Relaxed structures from a DFT study of interstitial H near the interface of pseudomorphic Ge on Si(001)

They can include metastable forms and reference structures, such as a clean host or a free molecule. Learned potentials proposed many of the starting structures, and made any amorphous part.

A periodic cell (Ge120HSi120, charge -1), relaxed in r2SCAN:
241
Lattice="12.174 0 0 0 12.174 0 0 0 33.8162" pbc="T T T"
Ge 7.918 0.613 0.719
Ge 11.57 1.828 0.718
Ge 3.047 3.045 0.716
Ge 6.699 4.263 0.717
Ge 10.352 5.48 0.719
Ge 1.832 6.697 0.718
Ge 5.482 7.915 0.716
Ge 9.135 9.133 0.718
Ge 0.613 10.35 0.717
Ge 4.265 11.568 0.716
Ge 0 0 2.18
Ge 3.652 1.218 2.179
Ge 7.304 2.437 2.181
Ge 10.957 3.652 2.18
Ge 2.435 4.869 2.18
Ge 6.087 6.088 2.18
Ge 9.739 7.305 2.18
Ge 1.217 8.522 2.179
Ge 4.869 9.74 2.179
Ge 8.521 10.958 2.18
Ge 1.825 0.61 3.634
Ge 5.477 1.827 3.635
Ge 9.13 3.045 3.635
Ge 0.608 4.262 3.635
Ge 4.26 5.479 3.635
Ge 7.912 6.697 3.635
Ge 11.563 7.915 3.634
Ge 3.042 9.132 3.634
Ge 6.693 10.348 3.633
Ge 10.347 11.567 3.635
Ge 9.734 1.217 5.093
Ge 1.212 2.434 5.092
Ge 4.864 3.652 5.092
Ge 8.517 4.869 5.093
Ge 12.167 6.088 5.092
Ge 3.646 7.304 5.091
Ge 7.299 8.521 5.092
Ge 10.951 9.739 5.093
Ge 2.429 10.956 5.092
Ge 6.08 12.172 5.09
Ge 7.905 0.605 6.547
Ge 3.037 3.043 6.549
Ge 6.69 4.259 6.549
Ge 1.818 6.697 6.548
Ge 5.472 7.912 6.548
Ge 4.254 11.564 6.549
Ge 11.559 1.826 6.55
Ge 10.342 5.478 6.55
Ge 9.124 9.13 6.55
Ge 0.603 10.348 6.55
Ge 3.641 1.215 8.008
Ge 7.292 2.429 8.004
Ge 10.947 3.65 8.008
Ge 2.421 4.869 8.004
Ge 6.077 6.085 8.006
Ge 9.729 7.302 8.008
Ge 1.208 8.521 8.009
Ge 4.859 9.737 8.007
Ge 8.512 10.954 8.008
Ge 12.164 12.173 8.009
Ge 1.815 0.608 9.466
Ge 5.465 1.824 9.464
Ge 9.116 3.036 9.458
Ge 0.598 4.26 9.465
Ge 4.246 5.48 9.458
Ge 7.901 6.693 9.464
Ge 11.555 7.912 9.465
Ge 3.034 9.13 9.466
Ge 6.683 10.345 9.464
Ge 10.337 11.563 9.466
Ge 9.723 1.215 10.924
Ge 1.202 2.433 10.925
Ge 4.845 3.652 10.914
Ge 8.501 4.859 10.915
Ge 12.161 6.085 10.925
Ge 3.64 7.301 10.923
Ge 7.288 8.518 10.923
Ge 10.943 9.736 10.925
Ge 2.422 10.955 10.925
Ge 6.07 12.17 10.922
Ge 7.895 0.606 12.379
Ge 11.549 1.823 12.382
Ge 3.027 3.041 12.383
Ge 6.666 4.265 12.368
Ge 10.327 5.463 12.368
Ge 1.815 6.692 12.382
Ge 5.463 7.912 12.384
Ge 9.113 9.127 12.379
Ge 0.596 10.342 12.381
Ge 4.246 11.563 12.384
Ge 3.635 1.215 13.843
Ge 7.265 2.438 13.818
Ge 10.938 3.648 13.836
Ge 2.418 4.865 13.844
Ge 6.069 6.083 13.842
Ge 9.713 7.284 13.816
Ge 1.204 8.516 13.838
Ge 4.854 9.737 13.845
Ge 8.503 10.953 13.836
Ge 12.155 12.167 13.835
Ge 1.805 0.605 15.294
Ge 5.459 1.824 15.3
Ge 9.085 3.054 15.262
Ge 0.591 4.256 15.299
Ge 4.244 5.475 15.303
Ge 7.898 6.691 15.295
Ge 11.539 7.881 15.263
Ge 3.028 9.129 15.302
Ge 6.68 10.347 15.303
Ge 10.329 11.558 15.289
Ge 9.681 1.226 16.718
Ge 10.915 9.697 16.723
Ge 6.065 -0.001 16.768
Ge 1.207 2.429 16.764
Ge 4.856 3.649 16.768
Ge 8.509 4.867 16.761
Ge 12.162 6.085 16.764
Ge 3.638 7.303 16.766
Ge 7.287 8.515 16.763
Ge 2.418 10.961 16.764
Si 11.493 1.863 18.101
Si 0.569 10.283 18.103
Si 7.898 0.607 18.168
Si 3.03 3.044 18.176
Si 6.688 4.26 18.17
Si 10.337 5.475 18.167
Si 1.813 6.695 18.171
Si 5.464 7.91 18.169
Si 9.113 9.122 18.168
Si 4.241 11.559 18.176
Si 11.822 12.063 19.257
Si 3.729 1.245 19.528
Si 7.333 2.445 19.523
Si 10.961 3.656 19.527
Si 2.44 4.876 19.529
Si 6.084 6.087 19.527
Si 9.729 7.3 19.521
Si 1.199 8.519 19.529
Si 4.846 9.731 19.528
Si 8.475 10.94 19.518
H 0.912 0.304 20.201
Si 5.524 1.845 20.902
Si 9.149 3.05 20.89
Si 0.618 4.265 20.886
Si 4.265 5.483 20.897
Si 7.911 6.695 20.892
Si 11.553 7.908 20.889
Si 3.031 9.125 20.888
Si 6.662 10.339 20.897
Si 10.268 11.538 20.896
Si 2.162 0.715 21.159
Si 6.095 0.002 22.258
Si 9.751 1.224 22.252
Si 1.244 2.499 22.319
Si 4.88 3.662 22.258
Si 8.531 4.871 22.255
Si 0.006 6.089 22.253
Si 3.657 7.308 22.257
Si 7.306 8.523 22.253
Si 10.963 9.737 22.253
Si 2.494 10.916 22.322
Si 7.927 0.609 23.615
Si 11.573 1.824 23.618
Si 6.707 4.268 23.618
Si 10.357 5.479 23.615
Si 1.832 6.699 23.616
Si 5.486 7.916 23.619
Si 9.137 9.132 23.612
Si 0.611 10.352 23.62
Si 3.075 3.077 23.652
Si 4.304 11.559 23.655
Si 0.014 0.004 24.98
Si 3.666 1.224 24.988
Si 7.314 2.436 24.975
Si 10.967 3.654 24.975
Si 2.456 4.896 25.007
Si 6.097 6.094 24.981
Si 9.75 7.307 24.974
Si 1.23 8.526 24.978
Si 4.905 9.733 25.008
Si 8.537 10.958 24.976
Si 1.84 0.614 26.345
Si 5.491 1.83 26.346
Si 9.142 3.045 26.336
Si 0.62 4.267 26.342
Si 7.926 6.7 26.34
Si 11.577 7.916 26.336
Si 3.059 9.135 26.343
Si 10.361 11.568 26.337
Si 4.281 5.496 26.36
Si 6.726 10.345 26.358
Si 6.101 0.002 27.702
Si 9.75 1.22 27.697
Si 1.228 2.439 27.7
Si 4.881 3.657 27.702
Si 8.533 4.871 27.697
Si 0.009 6.091 27.698
Si 3.669 7.317 27.709
Si 7.327 8.521 27.71
Si 10.969 9.741 27.699
Si 2.448 10.96 27.698
Si 7.926 0.612 29.06
Si 11.574 1.829 29.057
Si 3.053 3.046 29.056
Si 6.707 4.265 29.058
Si 10.357 5.481 29.058
Si 1.836 6.699 29.056
Si 5.494 7.923 29.065
Si 9.149 9.131 29.065
Si 0.621 10.35 29.056
Si 4.273 11.568 29.057
Si 0.009 0.002 30.416
Si 3.661 1.22 30.418
Si 7.313 2.438 30.419
Si 10.964 3.654 30.417
Si 2.443 4.872 30.418
Si 6.096 6.091 30.42
Si 9.751 7.305 30.423
Si 1.227 8.524 30.418
Si 4.88 9.746 30.424
Si 8.532 10.959 30.419
Si 1.834 0.611 31.777
Si 5.486 1.83 31.778
Si 9.138 3.047 31.779
Si 0.616 4.263 31.777
Si 4.268 5.481 31.778
Si 7.921 6.699 31.78
Si 11.576 7.914 31.781
Si 3.052 9.134 31.779
Si 6.705 10.354 31.782
Si 10.357 11.568 31.778
Si 6.093 0.004 33.133
Si 9.745 1.22 33.133
Si 1.222 2.436 33.13
Si 4.874 3.654 33.131
Si 8.527 4.871 33.133
Si 0.007 6.087 33.133
Si 3.658 7.306 33.131
Si 7.31 8.524 33.132
Si 10.962 9.741 33.132
Si 2.44 10.958 33.131

A periodic cell (Ge120HSi120, charge -1), relaxed in r2SCAN:
241
Lattice="12.174 0 0 0 12.174 0 0 0 33.8162" pbc="T T T"
Ge 7.915 0.61 0.719
Ge 11.567 1.827 0.719
Ge 3.046 3.044 0.719
Ge 6.697 4.262 0.719
Ge 10.35 5.479 0.719
Ge 1.827 6.697 0.719
Ge 5.479 7.914 0.719
Ge 9.132 9.131 0.719
Ge 0.611 10.349 0.719
Ge 4.262 11.566 0.719
Ge 0.004 0.002 2.183
Ge 3.655 1.219 2.183
Ge 7.308 2.436 2.183
Ge 10.96 3.654 2.183
Ge 2.438 4.871 2.182
Ge 6.09 6.088 2.182
Ge 9.742 7.306 2.183
Ge 1.221 8.523 2.183
Ge 4.872 9.741 2.183
Ge 8.525 10.958 2.182
Ge 1.83 0.61 3.64
Ge 5.482 1.828 3.64
Ge 9.134 3.045 3.639
Ge 0.613 4.262 3.639
Ge 4.264 5.48 3.639
Ge 7.916 6.697 3.639
Ge 11.569 7.915 3.64
Ge 3.047 9.132 3.64
Ge 6.699 10.35 3.639
Ge 10.352 11.566 3.639
Ge 6.091 0.002 5.1
Ge 9.744 1.219 5.098
Ge 1.221 2.437 5.1
Ge 4.873 3.655 5.099
Ge 8.526 4.872 5.099
Ge 0.006 6.089 5.098
Ge 3.657 7.307 5.1
Ge 7.309 8.525 5.098
Ge 10.962 9.741 5.1
Ge 2.439 10.958 5.101
Ge 7.918 0.611 6.557
Ge 11.569 1.826 6.558
Ge 3.048 3.046 6.559
Ge 6.699 4.264 6.557
Ge 10.354 5.479 6.556
Ge 1.831 6.698 6.558
Ge 5.484 7.918 6.557
Ge 9.135 9.132 6.557
Ge 0.614 10.35 6.559
Ge 4.266 11.567 6.56
Ge 0.005 0.002 8.02
Ge 3.657 1.22 8.02
Ge 7.308 2.438 8.016
Ge 10.96 3.652 8.017
Ge 2.439 4.872 8.018
Ge 6.095 6.093 8.016
Ge 9.748 7.306 8.015
Ge 1.223 8.524 8.02
Ge 4.876 9.742 8.02
Ge 8.527 10.959 8.017
Ge 1.832 0.61 9.479
Ge 5.485 1.828 9.478
Ge 9.132 3.048 9.476
Ge 0.612 4.259 9.474
Ge 4.267 5.487 9.472
Ge 7.924 6.697 9.473
Ge 11.571 7.916 9.478
Ge 3.049 9.133 9.479
Ge 6.703 10.351 9.478
Ge 10.352 11.565 9.477
Ge 6.096 0.002 10.94
Ge 9.738 1.22 10.931
Ge 1.222 2.436 10.939
Ge 4.879 3.662 10.928
Ge 8.53 4.875 10.94
Ge 0.002 6.084 10.932
Ge 3.657 7.307 10.94
Ge 7.321 8.523 10.933
Ge 10.963 9.741 10.94
Ge 2.44 10.958 10.94
Ge 7.923 0.605 12.402
Ge 11.562 1.826 12.389
Ge 3.055 3.055 12.387
Ge 6.701 4.265 12.395
Ge 10.354 5.488 12.402
Ge 1.825 6.695 12.392
Ge 5.495 7.912 12.386
Ge 9.138 9.134 12.403
Ge 0.614 10.35 12.399
Ge 4.269 11.567 12.396
Ge 3.664 1.233 13.842
Ge 4.894 9.735 13.845
Ge 12.153 0.001 13.852
Ge 7.306 2.437 13.852
Ge 10.959 3.652 13.851
Ge 2.436 4.872 13.856
Ge 6.093 6.091 13.857
Ge 9.76 7.316 13.87
Ge 1.201 8.51 13.853
Ge 8.544 10.96 13.871
Ge 1.824 0.624 15.269
Ge 5.488 1.819 15.314
Ge 9.132 3.044 15.307
Ge 0.609 4.257 15.311
Ge 4.262 5.486 15.313
Ge 7.921 6.705 15.312
Ge 3.053 9.119 15.269
Ge 6.708 10.355 15.316
Ge 11.556 7.969 15.351
Ge 10.374 11.517 15.351
Ge 2.475 10.97 16.683
Ge 9.745 1.212 16.757
Ge 1.221 2.427 16.773
Ge 4.871 3.652 16.769
Ge 8.524 4.873 16.773
Ge 12.167 6.094 16.756
Ge 3.65 7.315 16.774
Ge 7.33 8.533 16.782
Ge 6.087 12.172 16.791
Ge 11.133 9.799 16.901
Si 7.925 0.612 18.17
Si 11.549 1.844 18.17
Si 3.05 3.034 18.177
Si 6.696 4.26 18.175
Si 10.348 5.493 18.177
Si 1.819 6.673 18.169
Si 5.49 7.917 18.172
Si 9.182 9.155 18.152
Si 4.241 11.553 18.17
Si 0.929 10.456 18.407
H 2.223 10.885 19.321
Si 3.643 1.206 19.528
Si 7.303 2.431 19.529
Si 10.952 3.666 19.529
Si 2.435 4.858 19.529
Si 6.081 6.085 19.529
Si 9.724 7.319 19.524
Si 4.856 9.73 19.527
Si 8.514 10.95 19.522
Si 12.129 0.06 19.569
Si 1.215 8.448 19.569
Si 1.813 0.619 20.896
Si 5.47 1.823 20.884
Si 9.127 3.045 20.892
Si 0.607 4.26 20.896
Si 4.257 5.477 20.894
Si 7.907 6.697 20.888
Si 11.545 7.893 20.9
Si 3.038 9.112 20.895
Si 6.687 10.341 20.88
Si 10.318 11.574 20.899
Si 10.955 9.741 22.247
Si 2.425 10.953 22.239
Si 6.08 12.169 22.246
Si 9.727 1.222 22.263
Si 1.223 2.441 22.265
Si 4.867 3.649 22.251
Si 8.519 4.872 22.252
Si 12.168 6.081 22.262
Si 3.661 7.302 22.264
Si 7.3 8.522 22.251
Si 7.9 0.611 23.616
Si 11.562 1.83 23.614
Si 3.042 3.053 23.622
Si 6.692 4.261 23.612
Si 10.344 5.471 23.62
Si 1.828 6.693 23.615
Si 5.483 7.906 23.621
Si 9.13 9.13 23.608
Si 0.608 10.348 23.61
Si 4.249 11.562 23.605
Si 12.17 0 24.97
Si 3.65 1.217 24.97
Si 7.296 2.436 24.977
Si 10.95 3.647 24.981
Si 2.435 4.874 24.982
Si 6.091 6.085 24.98
Si 9.738 7.304 24.973
Si 1.215 8.521 24.97
Si 4.867 9.74 24.969
Si 8.518 10.956 24.97
Si 1.823 0.609 26.33
Si 5.471 1.827 26.335
Si 9.124 3.041 26.338
Si 0.606 4.259 26.336
Si 4.262 5.482 26.339
Si 7.916 6.694 26.338
Si 11.565 7.912 26.332
Si 3.042 9.131 26.331
Si 6.693 10.348 26.331
Si 10.345 11.565 26.331
Si 6.086 0 27.694
Si 9.736 1.215 27.695
Si 1.216 2.433 27.695
Si 4.867 3.653 27.697
Si 8.522 4.868 27.699
Si 12.173 6.087 27.695
Si 3.652 7.309 27.696
Si 7.303 8.523 27.694
Si 10.955 9.739 27.692
Si 2.433 10.957 27.691
Si 7.911 0.608 29.055
Si 11.564 1.825 29.054
Si 3.041 3.044 29.056
Si 6.694 4.261 29.056
Si 10.349 5.478 29.057
Si 1.826 6.697 29.054
Si 5.478 7.915 29.056
Si 9.13 9.131 29.053
Si 0.608 10.348 29.052
Si 4.259 11.566 29.053
Si 0 0 30.415
Si 3.652 1.218 30.415
Si 7.305 2.435 30.416
Si 10.958 3.652 30.416
Si 2.434 4.871 30.415
Si 6.087 6.088 30.416
Si 9.739 7.305 30.415
Si 1.217 8.523 30.414
Si 4.87 9.741 30.416
Si 8.522 10.956 30.416
Si 1.826 0.609 31.776
Si 5.479 1.826 31.776
Si 9.131 3.044 31.776
Si 0.609 4.261 31.777
Si 4.261 5.479 31.776
Si 7.913 6.696 31.776
Si 11.566 7.914 31.776
Si 3.044 9.131 31.776
Si 6.696 10.349 31.777
Si 10.348 11.566 31.776
Si 6.088 0.001 33.133
Si 9.741 1.218 33.132
Si 1.219 2.435 33.132
Si 4.871 3.653 33.132
Si 8.523 4.87 33.132
Si 0.001 6.088 33.132
Si 3.653 7.306 33.132
Si 7.305 8.523 33.132
Si 10.958 9.74 33.132
Si 2.436 10.957 33.132

A periodic cell (Ge120HSi120, charge -1), relaxed in r2SCAN:
241
Lattice="12.174 0 0 0 12.174 0 0 0 33.8162" pbc="T T T"
Ge 7.912 0.612 0.717
Ge 11.563 1.829 0.716
Ge 3.042 3.046 0.715
Ge 6.694 4.264 0.717
Ge 10.345 5.482 0.717
Ge 1.824 6.699 0.716
Ge 5.476 7.916 0.716
Ge 9.129 9.133 0.717
Ge 0.607 10.351 0.716
Ge 4.259 11.568 0.717
Ge 12.172 0.002 2.178
Ge 3.651 1.219 2.178
Ge 7.304 2.437 2.178
Ge 10.956 3.654 2.178
Ge 2.435 4.871 2.177
Ge 6.086 6.089 2.178
Ge 9.738 7.307 2.179
Ge 1.216 8.524 2.179
Ge 4.868 9.74 2.178
Ge 8.521 10.958 2.178
Ge 1.827 0.606 3.633
Ge 5.479 1.824 3.632
Ge 9.132 3.042 3.633
Ge 0.611 4.258 3.632
Ge 4.262 5.476 3.633
Ge 7.913 6.695 3.633
Ge 11.566 7.912 3.634
Ge 3.044 9.129 3.634
Ge 6.696 10.345 3.631
Ge 10.349 11.563 3.633
Ge 9.741 1.214 5.091
Ge 1.219 2.431 5.091
Ge 4.872 3.649 5.091
Ge 8.524 4.867 5.091
Ge 0.005 6.083 5.089
Ge 3.655 7.301 5.092
Ge 7.306 8.52 5.092
Ge 10.958 9.736 5.092
Ge 2.436 10.954 5.092
Ge 6.087 12.169 5.09
Ge 7.915 0.599 6.545
Ge 11.569 1.818 6.548
Ge 3.047 3.036 6.547
Ge 6.699 4.255 6.548
Ge 10.355 5.469 6.544
Ge 1.831 6.689 6.549
Ge 5.482 7.908 6.549
Ge 9.134 9.124 6.549
Ge 0.612 10.341 6.549
Ge 4.263 11.56 6.549
Ge 3.656 1.211 8.009
Ge 7.305 2.423 8
Ge 10.961 3.643 8.006
Ge 2.441 4.861 8.006
Ge 6.093 6.08 8.006
Ge 9.75 7.293 8.001
Ge 1.223 8.515 8.009
Ge 4.874 9.733 8.007
Ge 8.526 10.949 8.006
Ge 0.005 12.166 8.009
Ge 1.832 0.599 9.467
Ge 5.485 1.817 9.465
Ge 9.133 3.024 9.456
Ge 0.615 4.249 9.462
Ge 4.268 5.466 9.464
Ge 7.928 6.68 9.456
Ge 11.572 7.901 9.465
Ge 3.051 9.12 9.466
Ge 6.702 10.339 9.463
Ge 10.354 11.554 9.464
Ge 9.746 1.204 10.924
Ge 1.223 2.425 10.925
Ge 4.875 3.641 10.928
Ge 8.522 4.845 10.913
Ge 0.007 6.072 10.92
Ge 3.66 7.291 10.922
Ge 7.326 8.508 10.909
Ge 10.963 9.727 10.922
Ge 2.445 10.946 10.924
Ge 6.096 12.166 10.925
Ge 7.923 0.597 12.385
Ge 11.571 1.814 12.382
Ge 3.049 3.033 12.384
Ge 6.704 4.245 12.385
Ge 10.35 5.445 12.363
Ge 1.834 6.678 12.379
Ge 5.507 7.888 12.359
Ge 9.139 9.12 12.381
Ge 0.619 10.331 12.377
Ge 4.272 11.555 12.381
Ge 3.66 1.206 13.842
Ge 7.312 2.421 13.846
Ge 10.96 3.635 13.845
Ge 2.441 4.857 13.848
Ge 6.095 6.073 13.839
Ge 9.732 7.267 13.81
Ge 1.227 8.505 13.837
Ge 4.914 9.714 13.806
Ge 8.534 10.947 13.845
Ge 0.011 12.159 13.836
Ge 1.83 0.595 15.296
Ge 5.484 1.815 15.302
Ge 9.136 3.034 15.307
Ge 0.614 4.237 15.303
Ge 4.273 5.461 15.3
Ge 7.919 6.688 15.298
Ge 11.561 7.854 15.259
Ge 3.097 9.085 15.251
Ge 6.708 10.34 15.3
Ge 10.364 11.563 15.3
Ge 10.928 9.673 16.697
Ge 2.519 10.919 16.69
Ge 9.742 1.204 16.773
Ge 1.228 2.413 16.771
Ge 4.879 3.638 16.769
Ge 8.523 4.867 16.769
Ge 0.004 6.064 16.764
Ge 3.666 7.286 16.764
Ge 7.317 8.516 16.767
Ge 6.091 12.165 16.769
Si 0.736 10.015 17.909
Si 7.91 0.618 18.176
Si 11.539 1.909 18.169
Si 3.056 3.022 18.171
Si 6.698 4.261 18.176
Si 10.337 5.51 18.171
Si 1.844 6.646 18.163
Si 5.489 7.906 18.169
Si 9.136 9.143 18.178
Si 4.269 11.55 18.178
H 0.313 11.269 18.826
Si 3.654 1.204 19.524
Si 7.3 2.442 19.536
Si 10.943 3.703 19.54
Si 2.447 4.839 19.533
Si 6.09 6.086 19.529
Si 9.731 7.326 19.533
Si 1.247 8.442 19.538
Si 4.878 9.73 19.529
Si 8.518 10.97 19.526
Si 12.048 0.344 19.805
Si 5.471 1.831 20.894
Si 9.126 3.056 20.9
Si 0.608 4.276 20.898
Si 4.263 5.48 20.893
Si 7.909 6.707 20.894
Si 11.56 7.927 20.892
Si 3.047 9.139 20.889
Si 6.696 10.357 20.894
Si 1.859 0.665 20.958
Si 10.279 11.591 20.964
Si 6.078 0.009 22.259
Si 9.706 1.25 22.295
Si 1.222 2.477 22.289
Si 4.866 3.658 22.259
Si 8.514 4.882 22.259
Si 0.001 6.103 22.253
Si 3.649 7.312 22.252
Si 7.303 8.531 22.255
Si 10.955 9.747 22.26
Si 2.428 10.957 22.255
Si 7.881 0.634 23.647
Si 11.56 1.843 23.623
Si 3.049 3.076 23.645
Si 6.689 4.274 23.621
Si 10.346 5.49 23.614
Si 1.824 6.713 23.616
Si 5.474 7.927 23.615
Si 9.125 9.143 23.619
Si 0.603 10.362 23.619
Si 4.253 11.577 23.616
Si 12.166 0.016 24.983
Si 3.646 1.23 24.981
Si 7.28 2.457 24.997
Si 10.951 3.667 24.983
Si 2.433 4.899 24.995
Si 6.08 6.102 24.976
Si 9.734 7.315 24.977
Si 1.213 8.536 24.978
Si 4.862 9.752 24.976
Si 8.513 10.969 24.979
Si 1.819 0.622 26.34
Si 9.122 3.058 26.34
Si 0.603 4.277 26.342
Si 4.258 5.502 26.347
Si 7.908 6.708 26.335
Si 11.56 7.925 26.337
Si 3.038 9.145 26.338
Si 6.689 10.359 26.337
Si 10.34 11.578 26.337
Si 5.461 1.842 26.351
Si 6.08 0.011 27.7
Si 9.732 1.229 27.696
Si 1.211 2.447 27.697
Si 4.856 3.668 27.706
Si 8.513 4.882 27.699
Si 12.168 6.101 27.699
Si 3.649 7.323 27.705
Si 7.298 8.533 27.698
Si 10.95 9.75 27.695
Si 2.43 10.969 27.698
Si 7.908 0.618 29.058
Si 11.559 1.836 29.055
Si 3.033 3.057 29.062
Si 6.688 4.272 29.06
Si 10.342 5.489 29.057
Si 1.821 6.708 29.059
Si 5.476 7.927 29.064
Si 9.126 9.14 29.057
Si 0.603 10.358 29.055
Si 4.256 11.576 29.059
Si 12.169 0.009 30.415
Si 3.646 1.228 30.416
Si 7.298 2.443 30.415
Si 10.951 3.661 30.416
Si 2.426 4.881 30.421
Si 6.081 6.096 30.418
Si 9.734 7.314 30.417
Si 1.212 8.533 30.417
Si 4.866 9.751 30.419
Si 8.518 10.965 30.416
Si 1.821 0.616 31.776
Si 5.474 1.833 31.776
Si 9.126 3.05 31.775
Si 0.602 4.269 31.779
Si 4.256 5.485 31.777
Si 7.909 6.703 31.776
Si 11.561 7.921 31.777
Si 3.039 9.138 31.776
Si 6.693 10.356 31.777
Si 10.345 11.572 31.776
Si 6.084 0.007 33.132
Si 9.736 1.223 33.13
Si 1.213 2.441 33.13
Si 4.866 3.658 33.13
Si 8.518 4.875 33.131
Si 12.169 6.094 33.132
Si 3.648 7.311 33.13
Si 7.301 8.528 33.132
Si 10.954 9.745 33.13
Si 2.431 10.963 33.13
